Relaxed structures: PbTi on amorphous HfO2

The learned potential PET-MAD made the oxide and the electrode by melting and quenching. DFT then relaxed the atoms toward forces of 0.1 eV/Å.

A periodic stack of oxide and electrode (Hf42O84Pb26Ti25), relaxed in r2SCAN:
177
Lattice="10.5 0 0 0 10.5 0 0 0 27.4771" pbc="T T T"
O 6.466 4.782 0.06
O 10.024 0.017 0.154
O 7.195 0.842 0.252
Hf 3.187 1.671 0.328
O 4.271 3.474 0.27
O 1.972 5.675 0.251
Hf 6.117 6.761 0.742
O 4.625 8.387 0.678
Hf 6.514 2.719 0.792
Hf 5.713 10.108 0.8
O 8.491 3.436 0.964
O 10.152 5.343 1.147
O 1.878 8.239 1.107
O 7.242 8.663 1.148
O 9.836 8.092 1.333
O 4.131 6.235 1.389
O 2.353 0.345 1.624
Hf 0.204 3.453 1.645
O 4.989 1.458 1.678
O 7.834 6.047 1.712
Hf 0.422 9.86 1.82
O 2.286 2.898 1.87
Hf 0.816 6.733 2.104
O 5.782 4.102 2.29
Hf 3.804 4.363 2.258
O 0.06 1.514 2.368
Hf 8.273 7.923 2.828
Hf 4.19 7.992 2.792
O 5.262 9.784 2.82
O 7.206 2.21 2.903
O 6.014 7.167 2.934
O 9.045 9.954 2.86
O 1.217 4.798 3.083
Hf 7.566 4.41 3.193
Hf 2.23 1.38 3.47
O 2.394 7.242 3.462
Hf 8.904 1.28 3.687
O 9.398 3.484 3.679
O 10.128 7.335 3.737
Hf 5.445 1.15 3.78
O 3.911 2.782 3.811
O 1.095 10.124 3.856
O 4.091 5.431 3.961
O 8.047 6.098 4.188
O 3.646 0.28 4.53
O 7.161 0.527 4.623
O 7.59 8.433 4.736
O 1.126 2.195 4.876
Hf 0.645 4.097 4.894
O 6.344 4.471 4.864
O 4.5 8.008 4.952
Hf 6.171 6.605 5.157
Hf 2.946 6.59 5.357
Hf 4.492 3.924 5.549
O 9.437 0.628 5.553
O 2.417 4.625 5.709
Hf 9.19 6.915 5.7
O 5.31 2.041 5.795
Hf 0.652 9.949 5.795
O 2.035 8.369 5.924
O 10.269 5.359 6.109
Hf 7.794 9.882 6.104
Hf 3.751 9.65 6.209
O 4.642 5.862 6.353
O 9.637 8.752 6.46
O 5.783 9.9 6.63
O 7.449 6.783 6.656
O 2.1 0.334 6.853
Ti 5.478 1.192 7.464
Ti 2.884 0.824 8.552
Pb 8.068 1.808 8.664
Pb 4.923 3.555 8.956
Pb 2.732 8.173 9.022
Pb 1.793 3.493 9.29
Pb 0.071 0.065 9.541
Pb 6.729 6.929 9.499
Pb 9.104 4.579 9.847
Pb 9.759 7.795 10.039
Pb 5.107 10.088 10.009
Ti 4.012 6.05 10.426
Ti 1.386 5.961 10.71
Ti 7.763 9.811 11.236
Ti 9.563 1.911 11.405
Pb 6.593 2.21 11.384
Ti 3.864 3.193 11.721
Ti 3.119 8.411 11.893
Ti 5.607 8.134 12.092
Pb 1.953 0.647 12.237
Pb 6.08 5.325 12.326
Pb 1.132 3.784 12.558
Ti 8.504 7.04 12.568
Ti 4.812 0.414 12.874
Ti 8.601 3.953 12.872
Ti 9.823 9.929 13.039
Pb 0.894 7.494 13.105
Ti 3.278 5.644 13.156
Ti 7.989 1.221 13.537
Ti 7.343 9.033 14.044
Ti 5.559 3.191 14.156
Ti 0.099 1.894 14.358
Ti 3.132 2.244 14.507
Ti 10.142 5.402 14.475
Pb 4.333 8.445 14.642
Ti 7.423 5.987 14.794
Ti 1.495 9.882 14.977
Ti 9.529 7.858 15.16
Pb 5.982 0.722 15.684
Pb 8.395 3.187 15.717
Ti 9.169 10.499 15.719
Ti 1.907 7.062 15.761
Pb 4.417 5.341 15.887
Pb 1.508 4.125 16.216
Pb 7.2 8.256 17.035
Pb 0.951 1.325 17.312
Pb 3.448 9.754 17.44
Pb 4.224 2.481 17.499
Pb 9.586 5.876 17.468
Pb 0.342 8.755 17.69
Pb 6.674 4.623 17.815
O 10.418 6.068 20.596
O 2.881 0.852 20.679
O 7.261 4.617 20.665
O 7.696 7.816 21.1
Hf 8.505 6.085 21.226
Hf 1.481 2.017 21.393
O 5.668 10.016 21.395
O 1.953 3.925 21.471
O 10.12 1.704 21.817
Hf 4.275 0.668 22.064
O 4.727 2.775 22.06
Hf 1.095 5.758 22.15
Hf 6.383 3.958 22.295
Hf 7.028 9.053 22.47
O 3.171 5.917 22.647
O 9.092 9.735 22.593
O 9.701 5.778 22.938
O 7.273 5.667 23.019
O 3.163 9.56 23
O 7.892 2.972 23.069
O 2.426 1.836 23.166
O 1.204 7.628 23.163
Hf 8.983 1.138 23.337
Hf 3.23 3.851 23.291
O 7.038 0.452 23.495
O 5.426 7.863 23.565
Hf 3.297 7.643 23.754
O 1.237 4.492 23.882
O 5.126 4.533 23.939
Hf 10.156 8.664 23.979
O 8.096 8.028 24.108
O 4.633 0.85 24.225
Hf 9.026 4.382 24.187
O 0.556 0.013 24.422
Hf 2.849 0.122 24.745
O 9.803 2.551 24.707
Hf 6.721 6.8 24.755
O 2.538 6.395 25.347
Hf 6.346 0.676 25.415
O 3.196 3.637 25.395
O 7.504 4.889 25.367
O 8.637 0.327 25.467
O 3.076 8.793 25.55
O 9.99 5.14 25.849
Hf 1.489 4.736 25.939
O 10.026 8.318 25.886
Hf 5.135 4.279 25.966
Hf 10.476 1.244 26.094
O 6.259 2.607 26.105
O 5.077 6.439 26.237
O 6.53 9.348 26.216
O 1.983 1.05 26.317
O 7.694 7.054 26.716
O 4.517 0.508 26.798
Hf 8.537 9.122 26.905
Hf 3.082 7.31 27.131
O 0.631 3.017 27.173
Hf 8.551 5.242 27.324

A periodic stack of oxide and electrode (Hf42O84Pb26Ti25), relaxed in r2SCAN:
177
Lattice="10.5 0 0 0 10.5 0 0 0 27.2513" pbc="T T T"
O 2.543 4.39 0.018
O 9.062 7.498 0.195
O 6.971 9.058 0.241
O 5.158 3.792 0.283
Hf 0.487 3.959 0.42
O 7.301 5.633 0.39
Hf 0.907 0.317 0.484
O 9.231 0.121 0.61
Hf 4.037 5.56 0.722
O 2.689 7.197 0.718
Hf 0.573 7.145 0.838
Hf 7.506 3.704 1.149
O 5.149 1.144 1.212
Hf 3.506 2.626 1.218
Hf 7.189 7.401 1.268
O 1.573 3.014 1.942
O 9.412 3.156 1.889
O 5.232 7.043 1.907
Hf 3.842 8.715 1.888
O 2.176 9.772 1.86
O 0.292 5.431 1.996
O 3.849 4.428 2.382
O 0.414 0.659 2.471
O 10.454 8.092 2.522
Hf 8.935 0.916 2.62
O 7.255 2.241 2.632
O 6.899 4.763 2.883
O 3.761 1.978 3.128
O 7.808 7.366 3.119
O 7.369 10.236 3.091
Hf 5.636 1.104 3.252
O 4.644 9.82 3.284
Hf 0.383 3.597 3.526
O 2.923 7.984 3.613
Hf 1.034 9.494 3.615
Hf 9.653 6.791 4.05
Hf 6.049 6.228 4.184
O 9.364 2.248 4.32
Hf 3.482 3.667 4.314
O 9.42 4.82 4.36
O 1.758 4.942 4.39
O 9.608 10.199 4.407
Hf 7.655 3.626 4.525
O 5.632 2.816 4.61
O 1.672 2.516 4.731
O 4.251 5.579 4.753
O 0.734 7.685 4.924
Hf 7.604 9.154 4.913
O 5.847 8.09 5.004
O 2.29 10.294 5.013
Hf 2.518 6.747 5.07
O 5.902 0.289 5.21
Hf 4.196 9.402 5.361
O 6.944 5.178 5.493
O 8.634 7.572 5.465
Hf 9.21 1.073 6.075
Hf 2.239 1.383 6.3
O 7.597 2.379 6.253
O 3.733 2.864 6.259
O 3.403 7.907 6.359
Hf 5.515 1.85 6.485
O 8.049 10.113 6.559
O 4.035 0.383 6.821
O 0.414 1.231 6.992
Pb 10.368 7.756 8.72
Pb 5.813 3.964 9.099
Pb 8.839 10.318 9.83
Pb 5.774 0.851 9.924
Pb 2.703 1.559 9.898
Pb 7.689 6.992 10.128
Pb 10.171 2.852 10.154
Pb 1.374 6.075 10.903
Pb 1.232 9.313 11.214
Pb 7.407 3.382 11.546
Pb 4.33 7.526 11.47
Pb 4.077 4.336 11.671
Ti 6.605 9.382 11.866
Ti 3.624 10.371 12.11
Ti 9.274 8.517 12.359
Ti 8.87 0.811 12.537
Pb 9.391 5.538 12.576
Pb 1.27 1.866 12.662
Ti 7.009 6.93 13.136
Pb 5.81 1.134 13.436
Ti 1.39 4.654 13.561
Ti 1.929 7.591 14.031
Ti 4.984 8.63 14.127
Ti 4.161 5.885 14.298
Ti 7.783 9.464 14.326
Ti 0.041 9.93 14.38
Ti 3.631 2.93 14.48
Ti 6.531 3.949 14.492
Ti 9.441 7.361 14.908
Pb 2.874 10.44 15.142
Pb 8.56 1.895 15.195
Ti 9.532 4.654 15.349
Ti 0.895 2.594 15.394
Ti 6.543 6.497 15.692
Ti 1.97 5.302 15.981
Ti 5.553 1.731 16.314
Ti 4.8 4.446 16.496
Ti 3.866 7.42 16.49
Pb 6.272 9.183 16.709
Pb 1.004 8.086 16.96
Ti 7.345 3.77 17.291
Pb 0.124 0.725 17.418
Pb 2.978 2.58 17.49
Pb 8.783 6.385 17.75
Ti 8.921 9.138 18.116
Pb 10.46 3.954 18.198
Pb 5.783 6.128 18.548
Pb 7.231 1.083 18.587
Pb 4.122 10.201 18.581
Ti 5.255 3.26 19.372
O 1.457 0.113 20.032
O 9.345 9.108 19.994
Ti 7.932 3.125 20.328
O 1.464 6.926 20.256
Hf 1.774 5.025 20.598
Hf 0.807 8.767 20.618
O 4.086 2.18 20.704
O 3.695 4.915 20.653
O 1.293 2.945 21.204
Hf 8.135 10.225 21.343
Hf 2.354 1.244 21.358
O 6.299 3.959 21.394
Hf 5.227 5.898 21.488
O 7.737 1.742 21.679
O 4.661 7.771 21.689
O 9.176 4.015 21.777
O 5.892 10.362 21.871
Hf 5.63 1.837 21.987
O 2.251 9.54 22.181
O 9.863 0.066 22.265
O 0.064 8.045 22.37
O 7.734 8.675 22.448
O 1.465 5.024 22.656
Hf 4.283 9.386 22.69
O 6.95 6.125 22.797
O 3.86 1.077 23.027
Hf 0.278 3.249 22.99
Hf 7.692 4.152 23.16
O 1.32 1.391 23.297
Hf 8.886 7.359 23.256
O 4.379 5.63 23.415
O 6.305 2.708 23.726
Hf 0.549 9.791 23.662
O 9.075 2.758 24.137
O 9.195 5.453 24.08
Hf 2.582 5.101 24.347
O 4.666 8.492 24.463
Hf 5.756 6.71 24.581
O 1.355 3.461 24.732
O 9.86 8.371 24.698
Hf 2.777 1.641 24.875
O 3.803 3.477 24.887
O 2.372 10 24.871
O 2.177 6.912 24.952
O 6.809 4.828 25.116
O 7.601 7.445 25.175
O 10.155 0.223 25.356
O 7.563 0.161 25.555
O 4.788 1.234 25.561
Hf 5.631 3.17 25.567
Hf 8.948 1.825 25.875
Hf 2.981 8.383 25.938
Hf 8.724 5.787 26.042
O 4.655 6.414 26.201
Hf 8.82 9.247 26.238
O 0.205 5.75 26.617
O 8.927 3.889 26.76
Hf 5.883 0.202 26.855
O 7.077 2.199 26.889
O 2.563 1.404 27.014
O 0.149 2.103 26.951
O 0.977 8.898 26.951
O 4.325 9.305 27.22

A periodic stack of oxide and electrode (Hf42O84Pb26Ti25), relaxed in r2SCAN:
177
Lattice="10.5 0 0 0 10.5 0 0 0 27.1478" pbc="T T T"
Hf 5.823 1.74 0.026
Hf 8.808 9.276 0.115
Hf 5.786 6.744 0.223
O 2.037 0.188 0.574
O 1.631 5.286 0.766
O 7.114 8.383 0.777
O 4.665 0.178 0.891
O 10.042 7.721 0.882
O 2.212 7.849 0.923
O 7.294 0.494 0.969
O 4.26 5.384 1.228
O 7.168 5.579 1.208
O 0.118 2.183 1.465
O 9.534 4.702 1.54
O 4.663 8.007 1.495
O 5.707 2.729 1.732
O 2.814 2.721 1.841
O 9.439 9.954 1.894
Hf 0.912 3.964 2.134
Hf 6.099 9.681 2.202
Hf 8.704 1.452 2.296
Hf 3.113 6.741 2.424
Hf 2.741 0.713 2.472
Hf 4.5 3.74 2.82
Hf 10.431 8.327 2.776
Hf 7.923 5.15 3.127
O 1.397 9.81 3.103
O 2.615 4.8 3.276
O 4.276 10.178 3.306
O 7.268 0.523 3.391
O 8.257 3.183 3.403
O 9.027 6.929 3.429
O 1.321 6.969 3.434
O 5.783 5.129 3.551
O 9.92 1.21 3.928
O 0.047 4.309 3.931
O 6.455 8.799 4.053
O 4.022 7.249 4.157
O 2.158 1.526 4.324
O 4.65 2.781 4.618
O 9.712 9.114 4.727
Hf 1.41 5.469 5.031
O 7.548 5.786 5.135
Hf 4.414 9.101 5.08
Hf 0.937 10.425 5.066
Hf 7.57 10.227 5.187
Hf 9.729 2.61 5.283
Hf 5.283 5.847 5.465
Hf 8.892 7.239 5.476
Hf 2.892 2.873 5.742
O 2.598 9.54 5.712
O 3.346 4.976 5.763
O 5.718 0.132 5.855
O 7.862 1.747 5.878
O 1.03 3.681 6.033
O 0.111 6.546 6.028
O 0.16 1.208 6.338
Hf 5.84 2.181 6.436
O 5.182 7.682 6.42
O 7.775 8.582 6.549
O 5.857 4.245 6.658
O 3.951 2.058 7.096
Ti 6.47 7.866 7.797
Ti 6.328 4.995 8.387
Pb 8.708 6.155 9.153
Pb 6.949 2.349 9.393
Pb 5.522 10.15 9.412
Pb 1.567 6.616 9.512
Pb 9.338 9.03 9.847
Pb 2.432 0.279 9.967
Pb 9.817 1.415 10.095
Pb 2.832 3.456 10.066
Pb 4.699 6.194 10.351
Pb 10.346 4.181 11.117
Ti 7.342 4.625 11.206
Ti 6.774 8.266 11.184
Ti 5.138 2.754 11.674
Ti 10.126 6.944 11.908
Ti 7.197 0.575 11.999
Pb 2.006 8.478 12.219
Ti 4.568 9.964 12.154
Ti 2.167 5.311 12.416
Ti 9.207 9.302 12.836
Pb 2.674 1.669 13.088
Ti 4.542 7.148 13.113
Pb 7.553 6.632 13.215
Ti 10.357 1.944 13.31
Pb 7.627 3.074 13.563
Ti 9.856 5.045 13.927
Ti 6.42 9.182 13.878
Ti 5.399 1.23 14.099
Pb 4.562 4.339 14.152
Ti 1.217 6.969 14.629
Ti 3.564 9.537 14.733
Ti 8.296 0.54 14.789
Ti 1.456 3.922 15.073
Pb 0.515 9.986 15.134
Ti 9.004 7.734 15.369
Ti 9.503 2.811 15.745
Ti 7.198 5.325 15.703
Pb 4.861 7.269 16.067
Ti 6.56 2.667 16.317
Ti 10.111 5.583 16.543
Pb 3.632 2.119 16.581
Pb 6.038 10.255 16.805
Pb 2.246 6.047 17.46
Pb 2.614 9.798 17.496
Pb 9.285 0.314 17.695
Ti 0.293 8.219 17.922
Pb 7.886 7.254 17.986
Pb 0.962 3.188 18.084
Pb 5.127 4.732 18.111
Pb 8.271 3.984 18.193
O 0.334 8.134 19.854
Hf 1.262 9.879 20.509
O 3.204 9.49 20.624
O 3.672 3.891 20.785
O 9.043 6.068 20.845
O 1.444 1.403 20.863
O 4.872 1.205 20.98
O 9.967 3.383 21.02
O 5.324 7.364 21.05
O 7.047 9.242 21.032
Hf 7.346 7.29 21.075
Hf 3.925 5.771 21.236
O 6.762 3.997 21.429
O 2.055 6.222 21.404
O 9.971 10.455 21.434
Hf 3.169 2.183 21.548
Hf 4.953 9.549 21.493
Hf 0.283 7.023 21.608
O 8.062 1.591 21.875
Hf 8.628 4.443 21.954
Hf 10.312 1.867 22.172
Hf 6.211 2.242 22.185
O 8.996 8.061 22.443
O 1.235 8.706 22.425
Hf 8.292 10.056 22.548
O 2.942 0.594 22.944
O 6.183 0.159 22.953
O 7.37 6.05 23.047
O 4.536 5.513 23.062
O 4.367 2.657 23.243
O 1.543 2.889 23.283
O 10.224 5.82 23.281
O 4.308 8.846 23.306
O 9.395 3.337 23.585
O 9.306 0.711 23.877
Hf 2.369 9.451 23.898
O 6.843 3.211 24.071
Hf 5.977 5.039 24.236
Hf 8.752 7.08 24.382
O 7.502 8.753 24.368
Hf 3.114 1.854 24.644
Hf 0.546 4.228 24.601
Hf 5.723 9.646 24.694
O 1.454 0.556 25.019
Hf 8.358 2.03 25.056
O 3.932 0.044 25.396
O 2.003 5.542 25.4
O 6.691 0.77 25.521
O 9.851 8.261 25.638
O 2.177 8.374 25.622
O 7.338 6.085 25.697
O 9.907 5.697 25.815
O 1.878 3.016 25.948
O 4.86 5.476 25.923
O 9.896 3.13 25.994
O 5.082 8.276 26.099
O 4.353 2.783 26.152
O 9.395 0.605 26.507
Hf 0.914 7.055 26.588
Hf 0.696 1.401 26.729
Hf 3.229 4.514 26.694
O 7.462 3.036 26.781
Hf 8.522 4.734 27.015
Hf 3.482 9.192 27.093
